Relaxed point defects in CuBi (Pmma)

Each is one defect in a periodic cell, named by the atoms that it adds and removes. Nearby atoms may have rearranged, and its site needn't be the most stable one. Unless it was free, the lattice is the bulk crystal's, which may come from another functional.

One Cu vacancy (Bi24Cu23), relaxed in r2SCAN+rVV10:
47
Lattice="-5.12 0 8.0239 0 0 16.0479 0 12.6509 0" pbc="T T T"
Cu -0.012 0.055 0.045
Cu -0.012 4.162 0.045
Bi -1.183 2.108 1.973
Bi -1.318 0.026 5.513
Bi -1.318 4.191 5.513
Bi -1.248 8.434 5.5
Bi -3.84 2.108 6.452
Cu -1.141 2.108 7.372
Cu -1.303 6.324 7.366
Cu -1.303 10.544 7.366
Cu -2.57 8.434 7.995
Cu -0.01 8.434 8.022
Cu -2.548 0.055 8.069
Cu -2.548 4.162 8.069
Cu -3.84 6.299 8.631
Cu -3.84 10.569 8.631
Bi -1.377 2.108 9.997
Bi -1.271 6.3 10.031
Bi -1.271 10.568 10.031
Bi -3.84 0.009 10.523
Bi -3.84 4.208 10.523
Bi -3.84 8.434 10.494
Bi -1.242 0.026 13.537
Bi -1.242 4.191 13.537
Bi -1.312 8.434 13.524
Bi -3.84 2.108 13.948
Bi -3.84 6.253 14.027
Bi -3.84 10.615 14.027
Cu -1.419 2.108 15.396
Cu -1.257 6.324 15.39
Cu -1.257 10.544 15.39
Cu -5.112 4.255 16.048
Cu -2.568 4.255 16.048
Cu -2.55 8.434 16.046
Cu -5.112 12.613 16.048
Cu -2.568 12.613 16.048
Cu -3.84 2.108 16.639
Cu -3.84 6.344 16.701
Cu -3.84 10.524 16.701
Bi -1.289 6.3 18.055
Bi -1.289 10.568 18.055
Bi -3.84 0.063 18.564
Bi -3.84 4.154 18.564
Bi -3.84 8.434 18.565
Bi -3.84 6.376 22.015
Bi -3.84 10.492 22.015
Cu -5.11 8.434 24.043

One Bi vacancy (Bi23Cu24), relaxed in r2SCAN+rVV10:
47
Lattice="-5.12 0 8.0239 0 0 16.0479 0 12.6509 0" pbc="T T T"
Cu -0.003 0 0.155
Bi -1.141 1.872 2.128
Bi -1.141 10.779 2.128
Bi -1.333 6.325 2.184
Bi -1.25 0 5.591
Bi -1.284 4.208 5.646
Bi -1.284 8.443 5.646
Bi -3.84 2.033 6.103
Bi -3.84 6.325 6.139
Bi -3.84 10.617 6.103
Cu -1.288 2.115 7.499
Cu -1.257 6.325 7.528
Cu -1.288 10.536 7.499
Cu -5.117 4.236 8.136
Cu -2.563 4.236 8.136
Cu -5.117 8.414 8.136
Cu -2.563 8.414 8.136
Cu -2.557 0 8.179
Cu -0.008 4.205 8.172
Cu -0.008 8.446 8.172
Cu -3.84 2.105 8.741
Cu -3.84 10.546 8.741
Cu -3.84 6.325 8.821
Bi -1.419 1.872 10.152
Bi -1.227 6.325 10.208
Bi -1.419 10.779 10.152
Bi -3.84 4.139 10.634
Bi -3.84 8.512 10.634
Bi -1.31 0 13.615
Bi -1.276 4.208 13.67
Bi -1.276 8.443 13.67
Bi -3.84 6.325 14.141
Bi -3.84 2.082 14.157
Bi -3.84 10.568 14.157
Cu -1.272 2.115 15.523
Cu -1.272 10.536 15.523
Cu -1.303 6.325 15.552
Cu -5.105 0 16.124
Cu -2.575 0 16.124
Cu -2.552 4.205 16.195
Cu -2.552 8.446 16.195
Cu -3.84 2.112 16.839
Cu -3.84 6.325 16.809
Cu -3.84 10.539 16.839
Bi -3.84 0 18.66
Bi -3.84 4.167 18.682
Bi -3.84 8.483 18.682
